Relaxed surfaces of MnTi6Cu4Cd2 (I4/mmm)

Miller indices refer to the conventional cell with roughly a = 3.0 Å, c = 43.7 Å. A slab's termination, or an adsorbate's site, needn't be the most stable one. Unless it was free, the lattice is the bulk crystal's, which may come from another functional.

A (001) slab with H added as an adsorbate (Cd8Cu16HMn4Ti24), relaxed in r2SCAN with the first 28 atoms held:
53
Lattice="6.0171 0 0 0 6.0171 0 0 0 34.2774" pbc="T T F"
Cd 0 0 6.009
Cd 3.009 0 6.009
Cd 0 3.009 6.009
Cd 3.009 3.009 6.009
Cu 1.504 1.504 7.751
Cu 4.513 1.504 7.751
Cu 1.504 4.513 7.751
Cu 4.513 4.513 7.751
Ti 0 0 9.398
Ti 3.009 0 9.398
Ti 0 3.009 9.398
Ti 3.009 3.009 9.398
Ti 1.504 1.504 11.23
Ti 4.513 1.504 11.23
Ti 1.504 4.513 11.23
Ti 4.513 4.513 11.23
Cu 0 0 12.865
Cu 3.009 0 12.865
Cu 0 3.009 12.865
Cu 3.009 3.009 12.865
Ti 1.504 1.504 14.484
Ti 4.513 1.504 14.484
Ti 1.504 4.513 14.484
Ti 4.513 4.513 14.484
Mn 0 0 15.889
Mn 3.009 0 15.889
Mn 0 3.009 15.889
Mn 3.009 3.009 15.889
Ti 1.504 1.504 17.294
Ti 4.513 1.504 17.294
Ti 1.504 4.513 17.294
Ti 4.513 4.513 17.294
Cu 0 0.005 18.917
Cu 3.009 0.013 18.902
Cu 0 3.004 18.917
Cu 3.009 2.996 18.902
Ti 1.519 4.513 20.536
Ti 4.498 4.513 20.536
Ti 1.517 1.504 20.572
Ti 4.5 1.504 20.572
Ti 0 3.021 22.378
Ti 3.009 3.03 22.395
Ti 0 6.005 22.378
Ti 3.009 5.996 22.395
Cu 1.451 1.504 23.934
Cu 4.566 1.504 23.934
Cu 1.4 4.513 24.052
Cu 4.617 4.513 24.052
Cd 3.009 3.026 25.615
Cd 3.009 5.999 25.615
Cd 0 3.025 25.851
Cd 0 6 25.851
H 0 1.504 26.999

A (001) slab with H added as an adsorbate (Cd8Cu16HMn4Ti24), relaxed in r2SCAN with the first 28 atoms held:
53
Lattice="6.0171 0 0 0 6.0171 0 0 0 34.2774" pbc="T T F"
Cd 0 0 6.009
Cd 3.009 0 6.009
Cd 0 3.009 6.009
Cd 3.009 3.009 6.009
Cu 1.504 1.504 7.751
Cu 4.513 1.504 7.751
Cu 1.504 4.513 7.751
Cu 4.513 4.513 7.751
Ti 0 0 9.398
Ti 3.009 0 9.398
Ti 0 3.009 9.398
Ti 3.009 3.009 9.398
Ti 1.504 1.504 11.23
Ti 4.513 1.504 11.23
Ti 1.504 4.513 11.23
Ti 4.513 4.513 11.23
Cu 0 0 12.865
Cu 3.009 0 12.865
Cu 0 3.009 12.865
Cu 3.009 3.009 12.865
Ti 1.504 1.504 14.484
Ti 4.513 1.504 14.484
Ti 1.504 4.513 14.484
Ti 4.513 4.513 14.484
Mn 0 0 15.889
Mn 3.009 0 15.889
Mn 0 3.009 15.889
Mn 3.009 3.009 15.889
Ti 1.504 1.504 17.299
Ti 4.513 1.504 17.294
Ti 1.504 4.513 17.294
Ti 4.513 4.513 17.289
Cu 3.02 3.02 18.911
Cu 6.006 3.02 18.911
Cu 3.02 6.006 18.911
Cu 6.006 6.006 18.911
Ti 1.504 1.504 20.532
Ti 4.513 1.504 20.556
Ti 1.504 4.513 20.556
Ti 4.513 4.513 20.575
Ti 0.013 0.013 22.394
Ti 2.995 0.013 22.394
Ti 0.013 2.995 22.394
Ti 2.995 2.995 22.394
Cu 4.513 4.513 23.946
Cu 4.513 1.504 24.024
Cu 1.504 4.513 24.024
Cu 1.504 1.504 24.145
Cd 3.068 3.068 25.755
Cd 5.958 3.068 25.755
Cd 3.068 5.958 25.755
Cd 5.958 5.958 25.755
H 1.504 1.504 25.946

A (001) slab with H added as an adsorbate (Cd8Cu16HMn4Ti24), relaxed in r2SCAN with the first 28 atoms held:
53
Lattice="6.0171 0 0 0 6.0171 0 0 0 34.2774" pbc="T T F"
Cd 0 0 6.009
Cd 3.009 0 6.009
Cd 0 3.009 6.009
Cd 3.009 3.009 6.009
Cu 1.504 1.504 7.751
Cu 4.513 1.504 7.751
Cu 1.504 4.513 7.751
Cu 4.513 4.513 7.751
Ti 0 0 9.398
Ti 3.009 0 9.398
Ti 0 3.009 9.398
Ti 3.009 3.009 9.398
Ti 1.504 1.504 11.23
Ti 4.513 1.504 11.23
Ti 1.504 4.513 11.23
Ti 4.513 4.513 11.23
Cu 0 0 12.865
Cu 3.009 0 12.865
Cu 0 3.009 12.865
Cu 3.009 3.009 12.865
Ti 1.504 1.504 14.484
Ti 4.513 1.504 14.484
Ti 1.504 4.513 14.484
Ti 4.513 4.513 14.484
Mn 0 0 15.889
Mn 3.009 0 15.889
Mn 0 3.009 15.889
Mn 3.009 3.009 15.889
Ti 1.504 1.504 17.295
Ti 4.512 1.504 17.294
Ti 1.504 4.512 17.294
Ti 4.512 4.512 17.294
Cu 0.002 0.002 18.915
Cu 3.006 0.004 18.911
Cu 0.004 3.006 18.911
Cu 3.004 3.004 18.906
Ti 4.509 4.509 20.539
Ti 1.507 1.507 20.578
Ti 4.508 1.508 20.555
Ti 1.508 4.508 20.555
Ti 3.02 3.02 22.399
Ti 6.003 3.018 22.395
Ti 3.018 6.003 22.395
Ti 6.011 6.011 22.39
Cu 1.503 1.503 23.901
Cu 4.525 1.491 24.034
Cu 1.491 4.525 24.034
Cu 4.558 4.558 24.04
Cd 3.061 3.061 25.699
Cd 3.007 0.025 25.754
Cd 0.025 3.007 25.754
Cd 5.985 5.985 25.809
H 1.223 1.223 26.592
